Relaxed structures: Pnma SnS(100) on Pm-3m CsPbBr3(110)

8 cells of SnS(100) on 3 of CsPbBr3(110), with [010] along [1-10]; the film is strained by +4.9% and −0.4% in the plane and −1.3% along its normal. The learned potential PET-MAD placed the film on the substrate, for up to three pairs of terminations. DFT then relaxed up to 6 Å on each side of the interface, with the rest of the substrate held and the rest of the film rigid, and the same atoms of each slab alone.

The interface (45 Br, 15 Cs, 15 Pb, 64 S and 64 Sn atoms), relaxed in r2SCAN+rVV10:
203
Lattice="0 8.3162 0 -17.6413 0 0 0 0 56" pbc="T T F"
Br -14.704 7.054 7.393
Br -8.824 7.054 7.393
Br -2.944 7.054 7.393
Pb -14.708 4.54 8.606
Pb -8.827 4.54 8.606
Pb -2.947 4.54 8.606
Br -11.765 4.296 9.003
Br -5.885 4.296 9.003
Br -0.004 4.296 9.003
Cs -11.764 8.3 9.177
Cs -5.883 8.3 9.177
Cs -0.003 8.3 9.177
Br -14.71 1.883 10.599
Br -8.829 1.883 10.599
Br -2.949 1.883 10.599
Br -14.697 5.786 11.149
Br -8.817 5.786 11.149
Br -2.936 5.786 11.149
Pb -14.701 0 12.876
Br -11.761 0 12.876
Pb -8.821 0 12.876
Br -5.88 0 12.876
Pb -2.94 0 12.876
Br 0 0 12.876
Cs -11.761 4.158 12.876
Cs -5.88 4.158 12.876
Cs 0 4.158 12.876
Br -14.701 2.079 14.955
Br -8.821 2.079 14.955
Br -2.94 2.079 14.955
Br -14.701 6.237 14.955
Br -8.821 6.237 14.955
Br -2.94 6.237 14.955
Cs -11.761 0 17.034
Cs -5.88 0 17.034
Cs 0 0 17.034
Pb -14.701 4.158 17.034
Br -11.761 4.158 17.034
Pb -8.821 4.158 17.034
Br -5.88 4.158 17.034
Pb -2.94 4.158 17.034
Br 0 4.158 17.034
Br -14.701 2.079 19.113
Br -8.821 2.079 19.113
Br -2.94 2.079 19.113
Br -14.701 6.237 19.113
Br -8.821 6.237 19.113
Br -2.94 6.237 19.113
Pb -14.701 0 21.192
Br -11.761 0 21.192
Pb -8.821 0 21.192
Br -5.88 0 21.192
Pb -2.94 0 21.192
Br 0 0 21.192
Cs -11.761 4.158 21.192
Cs -5.88 4.158 21.192
Cs 0 4.158 21.192
Br -14.682 5.71 22.794
Br -8.815 5.723 22.826
Br -2.974 5.733 22.813
Br -14.723 2.026 23.397
Br -8.803 2.022 23.4
Br -2.963 2.02 23.409
Cs -11.768 0.392 24.829
Cs -5.888 0.37 24.883
Cs -0.017 0.46 24.921
Br -11.767 4.247 25.096
Br -0.008 4.318 25.082
Br -5.887 4.298 25.188
Pb -14.713 4.572 25.369
Pb -8.829 4.586 25.414
Pb -2.95 4.563 25.396
Br -14.718 7.279 26.202
Br -2.941 7.265 26.241
Br -8.839 7.276 26.253
Sn -15.855 0.783 29.123
Sn -11.479 0.772 29.142
Sn -7.138 0.798 29.13
Sn -2.695 0.808 29.116
Sn -15.879 4.998 29.129
Sn -11.511 5.004 29.146
Sn -7.082 4.972 29.084
Sn -2.628 4.959 29.1
S -14.185 2.894 29.419
S -9.822 2.884 29.416
S -5.405 2.887 29.414
S -0.933 2.894 29.42
S -5.409 7.046 29.403
S -0.984 7.043 29.429
S -14.185 7.044 29.575
S -9.803 7.05 29.578
S -16.416 4.971 31.647
S -7.589 4.963 31.632
S -3.188 4.97 31.615
S -16.417 0.806 31.653
S -12.008 0.82 31.661
S -7.59 0.811 31.668
S -3.194 0.799 31.662
S -12.005 4.956 31.685
Sn -13.693 2.889 31.98
Sn -9.283 2.898 31.969
Sn -4.885 2.889 31.955
Sn -0.458 2.885 31.965
Sn -4.886 7.041 31.953
Sn -0.47 7.05 31.976
Sn -13.682 7.046 32.084
Sn -9.262 7.037 32.078
Sn -14.768 0.811 34.627
Sn -10.357 0.811 34.627
Sn -5.947 0.811 34.627
Sn -1.537 0.811 34.627
Sn -14.768 4.97 34.627
Sn -10.357 4.97 34.627
Sn -5.947 4.97 34.627
Sn -1.537 4.97 34.627
S -16.441 2.882 34.965
S -12.031 2.882 34.965
S -7.62 2.882 34.965
S -3.21 2.882 34.965
S -16.441 7.04 34.965
S -12.031 7.04 34.965
S -7.62 7.04 34.965
S -3.21 7.04 34.965
S -14.233 0.803 37.194
S -9.823 0.803 37.194
S -5.413 0.803 37.194
S -1.002 0.803 37.194
S -14.233 4.962 37.194
S -9.823 4.962 37.194
S -5.413 4.962 37.194
S -1.002 4.962 37.194
Sn -16.974 2.889 37.534
Sn -12.564 2.889 37.534
Sn -8.153 2.889 37.534
Sn -3.743 2.889 37.534
Sn -16.974 7.047 37.534
Sn -12.564 7.047 37.534
Sn -8.153 7.047 37.534
Sn -3.743 7.047 37.534
Sn -15.851 0.819 40.139
Sn -11.441 0.819 40.139
Sn -7.03 0.819 40.139
Sn -2.62 0.819 40.139
Sn -15.851 4.977 40.139
Sn -11.441 4.977 40.139
Sn -7.03 4.977 40.139
Sn -2.62 4.977 40.139
S -14.18 2.905 40.476
S -9.77 2.905 40.476
S -5.36 2.905 40.476
S -0.949 2.905 40.476
S -14.18 7.063 40.476
S -9.77 7.063 40.476
S -5.36 7.063 40.476
S -0.949 7.063 40.476
S -16.387 0.826 42.704
S -11.977 0.826 42.704
S -7.566 0.826 42.704
S -3.156 0.826 42.704
S -16.387 4.984 42.704
S -11.977 4.984 42.704
S -7.566 4.984 42.704
S -3.156 4.984 42.704
Sn -13.646 2.894 43.042
Sn -9.236 2.894 43.042
Sn -4.826 2.894 43.042
Sn -0.415 2.894 43.042
Sn -13.646 7.053 43.042
Sn -9.236 7.053 43.042
Sn -4.826 7.053 43.042
Sn -0.415 7.053 43.042
Sn -14.699 0.818 45.707
Sn -10.288 0.818 45.707
Sn -5.878 0.818 45.707
Sn -1.468 0.818 45.707
Sn -14.699 4.976 45.707
Sn -10.288 4.976 45.707
Sn -5.878 4.976 45.707
Sn -1.468 4.976 45.707
S -16.381 2.898 46.038
S -11.97 2.898 46.038
S -7.56 2.898 46.038
S -3.15 2.898 46.038
S -16.381 7.057 46.038
S -11.97 7.057 46.038
S -7.56 7.057 46.038
S -3.15 7.057 46.038
S -14.17 0.822 48.236
S -9.76 0.822 48.236
S -5.35 0.822 48.236
S -0.939 0.822 48.236
S -14.17 4.98 48.236
S -9.76 4.98 48.236
S -5.35 4.98 48.236
S -0.939 4.98 48.236
Sn -16.883 2.901 48.576
Sn -12.473 2.901 48.576
Sn -8.063 2.901 48.576
Sn -3.652 2.901 48.576
Sn -16.883 7.059 48.576
Sn -12.473 7.059 48.576
Sn -8.063 7.059 48.576
Sn -3.652 7.059 48.576

The strained slab of Pnma SnS(100) alone (64 S and 64 Sn atoms), relaxed in r2SCAN+rVV10:
128
Lattice="0 8.3162 0 -17.6413 0 0 0 0 33.6" pbc="T T F"
Sn -15.893 0.806 7.081
Sn -11.483 0.807 7.08
Sn -7.072 0.807 7.08
Sn -2.661 0.806 7.08
Sn -15.893 4.965 7.079
Sn -11.482 4.965 7.079
Sn -7.072 4.965 7.079
Sn -2.661 4.965 7.079
S -14.201 2.886 7.407
S -9.791 2.886 7.407
S -5.38 2.886 7.407
S -0.97 2.885 7.407
S -14.201 7.043 7.407
S -9.791 7.044 7.407
S -5.38 7.044 7.407
S -0.97 7.043 7.407
S -16.401 0.807 9.607
S -11.991 0.807 9.607
S -7.58 0.807 9.607
S -3.17 0.807 9.607
S -16.401 4.965 9.606
S -11.991 4.965 9.606
S -7.58 4.965 9.606
S -3.17 4.965 9.606
Sn -13.679 2.887 9.945
Sn -9.269 2.887 9.945
Sn -4.859 2.887 9.945
Sn -0.449 2.887 9.945
Sn -13.679 7.045 9.946
Sn -9.269 7.045 9.945
Sn -4.859 7.045 9.945
Sn -0.448 7.045 9.945
Sn -14.733 0.812 12.59
Sn -10.322 0.812 12.59
Sn -5.912 0.812 12.59
Sn -1.502 0.812 12.59
Sn -14.733 4.97 12.59
Sn -10.322 4.97 12.59
Sn -5.912 4.97 12.59
Sn -1.502 4.97 12.59
S -16.406 2.882 12.929
S -11.995 2.882 12.929
S -7.585 2.882 12.929
S -3.175 2.882 12.929
S -16.406 7.04 12.929
S -11.995 7.04 12.929
S -7.585 7.04 12.929
S -3.175 7.04 12.929
S -14.198 0.804 15.158
S -9.788 0.804 15.158
S -5.378 0.804 15.158
S -0.967 0.804 15.158
S -14.198 4.962 15.158
S -9.788 4.962 15.158
S -5.378 4.962 15.158
S -0.967 4.962 15.158
Sn -16.939 2.889 15.498
Sn -12.529 2.889 15.498
Sn -8.118 2.889 15.498
Sn -3.708 2.889 15.498
Sn -16.939 7.048 15.498
Sn -12.529 7.048 15.498
Sn -8.118 7.048 15.498
Sn -3.708 7.048 15.498
Sn -15.816 0.82 18.103
Sn -11.405 0.82 18.103
Sn -6.995 0.82 18.103
Sn -2.585 0.82 18.103
Sn -15.816 4.978 18.103
Sn -11.405 4.978 18.103
Sn -6.995 4.978 18.103
Sn -2.585 4.978 18.103
S -14.145 2.906 18.439
S -9.735 2.906 18.439
S -5.324 2.906 18.439
S -0.914 2.906 18.439
S -14.145 7.064 18.439
S -9.735 7.064 18.439
S -5.324 7.064 18.439
S -0.914 7.064 18.439
S -16.352 0.827 20.667
S -11.941 0.827 20.667
S -7.531 0.827 20.667
S -3.121 0.827 20.667
S -16.352 4.985 20.667
S -11.941 4.985 20.667
S -7.531 4.985 20.667
S -3.121 4.985 20.667
Sn -13.611 2.895 21.006
Sn -9.201 2.895 21.006
Sn -4.791 2.895 21.006
Sn -0.38 2.895 21.006
Sn -13.611 7.053 21.006
Sn -9.201 7.053 21.006
Sn -4.791 7.053 21.006
Sn -0.38 7.053 21.006
Sn -14.664 0.818 23.671
Sn -10.253 0.818 23.671
Sn -5.843 0.818 23.671
Sn -1.433 0.818 23.671
Sn -14.664 4.976 23.671
Sn -10.253 4.976 23.671
Sn -5.843 4.976 23.671
Sn -1.433 4.976 23.671
S -16.345 2.899 24.001
S -11.935 2.899 24.001
S -7.525 2.899 24.001
S -3.114 2.899 24.001
S -16.345 7.057 24.001
S -11.935 7.057 24.001
S -7.525 7.057 24.001
S -3.114 7.057 24.001
S -14.135 0.823 26.2
S -9.725 0.823 26.2
S -5.314 0.823 26.2
S -0.904 0.823 26.2
S -14.135 4.981 26.2
S -9.725 4.981 26.2
S -5.314 4.981 26.2
S -0.904 4.981 26.2
Sn -16.848 2.901 26.54
Sn -12.438 2.901 26.54
Sn -8.027 2.901 26.54
Sn -3.617 2.901 26.54
Sn -16.848 7.06 26.54
Sn -12.438 7.06 26.54
Sn -8.027 7.06 26.54
Sn -3.617 7.06 26.54
